Relaxed point defects in Pd2S3 (Pmmn)

Each is one defect in a periodic cell, named by the atoms that it adds and removes. Nearby atoms may have rearranged, and its site needn't be the most stable one. Unless it was free, the lattice is the bulk crystal's, which may come from another functional.

One Pd vacancy (Pd23S36, charge -2), loosely relaxed in r2SCAN+rVV10:
59
Lattice="5.7133 -5.7909 6.4091 5.7133 -5.7909 -6.4091 5.7133 11.5818 0" pbc="T T T"
S 7.179 -4.335 -5.186
S 10.007 -0.368 -4.614
S 10.008 3.324 -4.639
S 9.765 5.341 -4.443
S 7.145 -5.395 -1.806
S 7.14 -3.317 -1.807
S 12.828 -3.349 -1.808
S 7.14 0.419 -1.799
S 12.892 0.386 -1.791
S 7.153 2.498 -1.804
S 12.864 2.466 -1.791
S 7.146 6.261 -1.803
S 7.153 8.343 -1.822
S 9.993 -7.284 -1.274
S 9.991 -1.458 -1.287
S 4.304 -1.428 -1.292
S 10.004 4.347 -1.283
S 4.323 4.375 -1.289
Pd 11.405 -8.799 -0.013
Pd 11.42 -5.853 0.011
Pd 5.713 -5.79 -0.001
Pd 8.559 -5.824 0.007
Pd 2.859 -2.859 -0.013
Pd 5.719 -2.889 -0.009
Pd 8.563 -2.91 -0.004
Pd 11.406 -2.924 -0.001
Pd 14.255 -2.932 -0.032
Pd 2.792 -0.005 -0.026
Pd 5.693 0.032 -0.004
Pd 8.57 0.001 -0.002
Pd 11.446 -0.03 0.001
Pd 14.35 0.009 0.025
Pd 2.885 2.936 0.03
Pd 5.735 2.926 -0.002
Pd 8.576 2.912 0.002
Pd 11.421 2.891 0.007
Pd 14.281 2.864 0.01
Pd 8.582 5.827 -0.009
Pd 5.72 5.857 -0.014
Pd 5.736 8.804 0.009
S 12.817 -4.373 1.287
S 7.136 -4.346 1.28
S 12.836 1.429 1.288
S 7.149 1.458 1.284
S 7.147 7.287 1.271
S 9.986 -8.347 1.821
S 9.994 -6.265 1.8
S 4.276 -2.472 1.79
S 9.986 -2.5 1.803
S 4.249 -0.392 1.788
S 10 -0.421 1.796
S 4.314 3.342 1.809
S 10 3.316 1.806
S 9.994 5.394 1.804
S 7.377 -5.345 4.44
S 7.133 -3.328 4.638
S 7.131 0.361 4.608
S 9.96 4.337 5.183
Pd 8.57 0.003 6.407

One interstitial Pd atom (Pd25S36, charge -2), relaxed in r2SCAN+rVV10:
61
Lattice="5.7133 -5.7909 6.4091 5.7133 -5.7909 -6.4091 5.7133 11.5818 0" pbc="T T T"
Pd 8.563 -0.004 -6.37
S 7.108 -4.358 -5.116
S 9.985 3.305 -4.589
S 9.983 5.38 -4.611
S 9.98 -0.438 -4.54
Pd 8.011 -1.459 -3.242
S 7.167 -5.365 -1.868
S 7.148 -3.201 -1.861
S 7.137 0.31 -1.853
S 7.159 2.466 -1.885
S 7.128 6.194 -1.869
S 12.864 -3.313 -1.806
S 12.859 0.411 -1.827
S 12.858 2.49 -1.829
S 7.097 8.269 -1.806
S 10.001 -7.221 -1.311
S 10.014 -1.455 -1.297
S 4.218 -1.447 -1.328
S 4.236 4.334 -1.275
S 9.993 4.352 -1.342
Pd 5.702 -5.764 -0.086
Pd 8.565 -5.766 -0.05
Pd 5.704 2.876 -0.052
Pd 8.553 2.884 -0.051
Pd 8.57 -8.661 -0.025
Pd 11.416 -8.668 -0.002
Pd 11.416 -5.783 0.013
Pd 5.698 -2.864 -0.026
Pd 8.543 -2.881 -0.012
Pd 11.436 -2.899 0.022
Pd 14.262 -2.894 0.021
Pd 2.827 -0.002 -0.023
Pd 5.692 -0.029 -0.011
Pd 8.559 -0.01 -0.013
Pd 11.434 0.019 0.003
Pd 14.259 0.004 -0.002
Pd 2.832 2.868 -0.004
Pd 11.417 2.903 -0.048
Pd 5.697 5.772 -0.015
Pd 8.536 5.781 -0.049
Pd 5.682 8.671 -0.007
Pd 8.551 8.677 -0.028
S 7.115 -4.344 1.241
S 7.128 1.435 1.241
S 12.847 -4.351 1.318
S 12.872 1.49 1.276
S 7.141 7.23 1.273
S 9.996 5.394 1.735
S 9.963 -8.252 1.8
S 9.951 -6.177 1.792
S 4.249 -2.487 1.79
S 9.968 -2.472 1.806
S 4.254 -0.42 1.786
S 9.976 -0.398 1.805
S 4.282 3.25 1.817
S 9.979 3.318 1.756
S 7.123 -5.384 4.589
S 7.135 -3.309 4.593
S 7.159 0.4 4.632
S 9.975 4.341 5.119
Pd 11.405 5.79 6.388

One interstitial Pd atom (Pd25S36, charge -1, atomic moments summing to 0.8 μB), relaxed in r2SCAN+rVV10:
61
Lattice="5.7133 -5.7909 6.4091 5.7133 -5.7909 -6.4091 5.7133 11.5818 0" pbc="T T T"
Pd 8.563 -0.008 -6.366
S 7.103 -4.36 -5.125
S 9.989 3.306 -4.6
S 9.982 5.383 -4.611
S 9.984 -0.436 -4.543
Pd 7.994 -1.464 -3.258
S 7.161 -5.357 -1.868
S 7.148 2.461 -1.873
S 7.111 6.191 -1.85
S 12.86 -3.314 -1.795
S 7.161 -3.2 -1.85
S 7.155 0.311 -1.846
S 12.855 0.417 -1.817
S 12.856 2.495 -1.83
S 7.099 8.266 -1.812
S 10.001 -7.222 -1.308
S 10.028 -1.452 -1.29
S 4.225 -1.447 -1.327
S 4.242 4.331 -1.27
S 9.986 4.349 -1.34
Pd 5.699 -5.763 -0.085
Pd 8.563 -5.765 -0.05
Pd 8.552 2.885 -0.051
Pd 8.564 -8.661 -0.025
Pd 11.411 -8.671 0.001
Pd 11.415 -5.785 0.009
Pd 5.695 -2.866 -0.035
Pd 8.559 -2.875 -0.006
Pd 11.431 -2.9 0.023
Pd 14.268 -2.896 0.02
Pd 2.826 -0.006 -0.025
Pd 5.696 -0.032 -0.025
Pd 8.573 -0.01 -0.01
Pd 11.432 0.022 0.004
Pd 14.265 0.007 -0.003
Pd 17.113 -0.005 -0.014
Pd 2.84 2.866 0.008
Pd 5.695 2.866 -0.049
Pd 11.416 2.908 -0.046
Pd 5.686 5.773 -0.011
Pd 8.538 5.781 -0.047
Pd 5.683 8.672 -0.008
Pd 8.55 8.674 -0.032
S 7.116 -4.337 1.233
S 7.132 1.43 1.24
S 12.847 -4.348 1.313
S 12.862 1.487 1.269
S 7.135 7.228 1.265
S 9.979 3.313 1.75
S 9.996 5.39 1.731
S 9.964 -8.251 1.791
S 9.952 -6.174 1.786
S 4.258 -2.49 1.773
S 9.977 -2.472 1.808
S 4.264 -0.418 1.769
S 9.988 -0.395 1.804
S 4.275 3.253 1.827
S 7.111 -5.374 4.594
S 7.134 -3.298 4.607
S 7.158 0.401 4.636
S 9.971 4.339 5.12

One interstitial S atom (Pd24S37, charge -2), loosely relaxed in r2SCAN+rVV10:
61
Lattice="5.7133 -5.7909 6.4091 5.7133 -5.7909 -6.4091 5.7133 11.5818 0" pbc="T T T"
S 7.064 -4.363 -5.082
S 9.993 0.239 -4.612
S 9.983 3.257 -4.638
S 9.944 5.397 -4.632
S 10.001 -4.305 -3.383
S 7.134 6.186 -1.864
S 7.083 8.272 -1.884
S 7.125 -5.396 -1.829
S 7.138 -3.312 -1.836
S 12.837 -3.312 -1.813
S 12.817 0.405 -1.842
S 7.082 2.48 -1.774
S 12.853 2.482 -1.845
S 7.072 0.411 -1.748
S 9.997 -7.268 -1.306
S 9.96 -1.432 -1.314
S 9.982 4.325 -1.328
S 4.29 -1.428 -1.189
S 4.246 4.334 -1.151
Pd 8.55 8.62 -0.06
Pd 11.398 -8.708 0.012
Pd 8.566 -5.813 -0.029
Pd 11.406 -5.813 0.004
Pd 14.258 -5.684 0.03
Pd 5.702 -2.987 -0.027
Pd 8.545 -2.889 -0.015
Pd 11.383 -2.888 -0.026
Pd 14.251 -2.888 -0.03
Pd 8.557 0.003 0.01
Pd 11.4 0.002 -0.029
Pd 14.248 -0.006 -0.033
Pd 17.113 -0.007 0.01
Pd 8.564 2.888 -0.01
Pd 11.422 2.897 -0.042
Pd 14.264 2.879 -0.03
Pd 8.547 5.768 -0.044
Pd 11.413 5.778 -0.045
Pd 5.689 5.884 -0.005
Pd 5.701 8.701 -0.048
Pd 2.837 -0.016 0.113
Pd 5.712 -0.01 0.109
Pd 2.816 2.892 0.099
Pd 5.714 2.903 0.087
S 7.146 7.245 1.233
S 7.162 -4.382 1.253
S 12.773 -4.307 1.274
S 12.828 1.442 1.251
S 7.186 1.454 1.318
S 4.249 -2.975 1.732
S 9.952 -8.295 1.798
S 9.969 -6.218 1.795
S 9.969 -2.484 1.787
S 9.998 -0.409 1.799
S 10.008 3.291 1.767
S 9.981 5.392 1.764
S 4.272 3.182 1.9
S 4.277 -0.315 1.955
S 7.117 0.392 4.601
S 7.183 -5.393 4.666
S 7.16 -3.324 4.654
S 9.971 4.358 5.098

Pd in place of one S atom (Pd25S35, charge -2), loosely relaxed in r2SCAN+rVV10:
60
Lattice="5.7133 -5.7909 6.4091 5.7133 -5.7909 -6.4091 5.7133 11.5818 0" pbc="T T T"
Pd 8.567 -0.07 -6.352
Pd 5.7 -5.728 -6.283
S 10.004 -0.447 -4.558
S 9.994 3.338 -4.559
S 9.962 5.443 -4.514
Pd 7.135 -4.311 -4.292
S 7.132 -3.302 -2.054
S 7.148 -5.407 -2.033
S 12.904 -3.383 -1.793
S 7.13 0.432 -1.84
S 12.876 0.384 -1.803
S 7.122 2.508 -1.809
S 12.864 2.46 -1.837
S 7.096 6.28 -1.794
S 7.107 8.362 -1.781
S 10.041 -1.449 -1.356
S 9.956 4.338 -1.352
S 10 -7.285 -1.311
S 4.283 -1.4 -1.311
S 4.333 4.365 -1.221
Pd 5.712 -5.791 -0.173
Pd 8.557 -5.805 -0.17
Pd 5.732 -2.889 -0.185
Pd 8.567 -2.905 -0.185
Pd 8.575 -0.008 -0.056
Pd 11.42 2.896 -0.052
Pd 11.418 -5.866 -0.011
Pd 11.414 -2.947 -0.048
Pd 14.275 -2.941 0.027
Pd 2.869 -2.82 -0.01
Pd 5.7 0.033 -0.039
Pd 11.43 -0.033 -0.009
Pd 14.295 0.014 0.02
Pd 5.704 2.88 0.015
Pd 8.566 2.921 -0.014
Pd 14.298 2.861 -0.037
Pd 5.724 5.839 0.027
Pd 8.58 5.84 -0.045
Pd 11.418 -8.743 0.108
Pd 2.861 0.062 0.116
Pd 2.874 2.841 0.115
Pd 5.722 8.761 0.058
S 7.141 -4.346 1.099
S 12.812 -4.386 1.294
S 7.186 1.436 1.266
S 12.81 1.454 1.269
S 7.187 7.284 1.296
S 9.919 -6.227 1.728
S 4.374 -2.462 1.724
S 9.922 -2.543 1.701
S 10.067 5.428 1.708
S 9.934 -8.317 1.844
S 9.969 -0.469 1.753
S 4.35 -0.372 1.845
S 10.021 3.353 1.754
S 4.323 3.239 1.888
S 7.18 0.326 4.627
S 7.127 -5.358 4.771
S 7.157 -3.323 4.767
S 9.955 4.324 5.191

Pd in place of one S atom (Pd25S35, charge -1, atomic moments summing to 0.8 μB), loosely relaxed in r2SCAN+rVV10:
60
Lattice="5.7133 -5.7909 6.4091 5.7133 -5.7909 -6.4091 5.7133 11.5818 0" pbc="T T T"
Pd 8.563 -0.053 -6.382
Pd 5.701 -5.738 -6.306
S 9.999 -0.442 -4.591
S 9.997 3.333 -4.591
S 9.967 5.427 -4.542
Pd 7.135 -4.324 -4.368
S 7.145 -5.404 -1.995
S 7.137 -3.303 -2.009
S 12.885 -3.366 -1.803
S 7.125 0.433 -1.818
S 12.877 0.381 -1.803
S 7.119 2.508 -1.805
S 12.869 2.457 -1.814
S 7.115 6.26 -1.802
S 7.123 8.34 -1.796
S 9.996 -7.287 -1.304
S 4.286 -1.4 -1.301
S 10.026 -1.443 -1.338
S 9.971 4.336 -1.334
S 4.32 4.36 -1.244
Pd 5.717 -5.795 -0.134
Pd 8.559 -5.808 -0.137
Pd 5.731 -2.883 -0.146
Pd 8.566 -2.897 -0.145
Pd 11.418 -5.848 -0.02
Pd 11.417 -2.935 -0.04
Pd 14.276 -2.934 0.006
Pd 2.868 -2.836 -0.016
Pd 5.699 0.035 -0.016
Pd 8.573 0 -0.036
Pd 11.428 -0.027 -0.011
Pd 14.29 0 0.019
Pd 5.707 2.894 0.017
Pd 8.566 2.921 -0.013
Pd 11.423 2.891 -0.033
Pd 14.296 2.859 -0.015
Pd 5.722 5.831 0.009
Pd 8.581 5.831 -0.036
Pd 5.723 8.743 0.029
Pd 11.434 -8.727 0.085
Pd 2.847 0.049 0.097
Pd 2.87 2.849 0.097
S 7.143 -4.345 1.137
S 12.821 -4.376 1.282
S 7.181 1.446 1.276
S 12.816 1.446 1.278
S 7.176 7.274 1.284
S 9.936 -6.227 1.734
S 4.356 -2.463 1.733
S 9.934 -2.53 1.72
S 10.058 5.414 1.726
S 9.965 -8.313 1.832
S 9.981 -0.457 1.763
S 4.324 -0.377 1.836
S 10.011 3.34 1.765
S 4.313 3.254 1.863
S 7.164 0.344 4.608
S 7.162 -3.316 4.75
S 7.124 -5.369 4.756
S 9.965 4.328 5.166

S in place of one Pd atom (Pd23S37, charge -2), loosely relaxed in r2SCAN+rVV10:
60
Lattice="5.7133 -5.7909 6.4091 5.7133 -5.7909 -6.4091 5.7133 11.5818 0" pbc="T T T"
Pd 8.593 0.056 -6.388
S 7.265 -4.269 -5.164
S 10.05 -0.309 -4.588
S 9.98 3.306 -4.598
S 9.759 5.306 -4.456
S 7.16 -5.395 -1.804
S 7.136 -3.32 -1.785
S 12.776 -3.312 -1.793
S 7.144 0.433 -1.78
S 12.742 0.361 -1.833
S 12.856 2.425 -1.823
S 7.155 2.51 -1.795
S 7.152 6.266 -1.816
S 7.16 8.349 -1.831
S 9.982 -7.299 -1.286
S 4.331 -1.423 -1.275
S 10.023 4.336 -1.294
S 4.352 4.423 -1.27
S 9.96 -1.47 -1.247
Pd 11.464 -8.767 -0.013
Pd 11.42 -5.879 0.032
Pd 8.57 -5.835 0.01
Pd 5.705 -2.906 0.014
Pd 8.545 -2.917 0.032
Pd 11.386 -2.924 0.049
Pd 14.213 -2.907 0.041
Pd 2.85 -2.835 -0.01
Pd 14.21 -0.113 0.023
Pd 2.871 0.047 -0.004
Pd 5.716 0.032 0.033
Pd 8.554 0.003 0.031
Pd 11.391 -0.021 0.024
Pd 14.3 2.808 -0.009
Pd 8.596 2.9 0
Pd 11.452 2.874 -0.014
Pd 5.76 2.956 0.024
Pd 8.595 5.82 -0.019
Pd 11.437 5.773 -0.005
Pd 5.749 5.878 -0.005
Pd 5.684 8.767 -0.023
Pd 2.939 3.01 0.073
S 7.129 -4.37 1.298
S 12.768 -4.413 1.318
S 12.86 1.402 1.279
S 7.15 1.479 1.308
S 7.165 7.316 1.274
S 10.015 -8.373 1.82
S 10.003 -6.294 1.806
S 4.26 -2.468 1.806
S 9.957 -2.499 1.849
S 4.276 -0.39 1.826
S 9.967 -0.421 1.842
S 10.03 3.3 1.784
S 4.353 3.402 1.845
S 9.996 5.378 1.789
S 7.574 -5.232 4.422
S 7.264 -3.226 4.617
S 7.157 0.398 4.631
S 9.974 4.277 5.031
S 10.639 6.201 5.209

S in place of one Pd atom (Pd23S37, charge -1, atomic moments summing to 0.8 μB), loosely relaxed in r2SCAN+rVV10:
60
Lattice="5.7133 -5.7909 6.4091 5.7133 -5.7909 -6.4091 5.7133 11.5818 0" pbc="T T T"
Pd 8.586 0.04 -6.399
S 7.286 -4.235 -5.13
S 10.042 -0.317 -4.602
S 9.993 3.29 -4.608
S 9.68 5.276 -4.427
S 7.159 -5.389 -1.8
S 7.136 -3.313 -1.788
S 12.81 -3.322 -1.803
S 7.13 0.426 -1.791
S 12.787 0.383 -1.831
S 7.164 2.502 -1.811
S 12.879 2.452 -1.805
S 7.163 6.255 -1.809
S 7.165 8.336 -1.834
S 9.993 -7.293 -1.267
S 9.971 -1.465 -1.272
S 4.307 -1.42 -1.273
S 10.026 4.349 -1.286
S 4.347 4.414 -1.288
Pd 11.473 -8.753 0.016
Pd 11.418 -5.853 0.025
Pd 5.728 -5.794 0
Pd 8.573 -5.828 0.012
Pd 2.85 -2.852 -0.008
Pd 5.71 -2.894 0.009
Pd 8.554 -2.909 0.019
Pd 11.4 -2.917 0.018
Pd 14.236 -2.918 0.035
Pd 14.229 -0.098 0.021
Pd 2.813 0.015 0.02
Pd 5.698 0.038 0.014
Pd 8.55 -0.003 0.011
Pd 11.395 -0.011 -0.001
Pd 14.304 2.823 0.016
Pd 8.598 2.899 -0.013
Pd 11.452 2.887 -0.01
Pd 5.763 2.951 0.001
Pd 8.593 5.82 -0.011
Pd 5.745 5.865 -0.012
Pd 5.688 8.754 -0.029
Pd 2.947 2.987 0.055
S 7.14 -4.356 1.295
S 12.791 -4.392 1.303
S 12.846 1.411 1.281
S 7.152 1.474 1.289
S 7.155 7.306 1.274
S 10.019 -8.355 1.832
S 10 -6.275 1.814
S 4.265 -2.465 1.798
S 9.978 -2.495 1.822
S 4.263 -0.386 1.816
S 9.975 -0.418 1.811
S 10.021 3.303 1.782
S 4.361 3.398 1.82
S 10.004 5.381 1.794
S 7.358 -5.301 4.521
S 7.24 -3.253 4.61
S 7.143 0.39 4.623
S 9.995 4.286 5.027
S 10.76 6.194 5.332
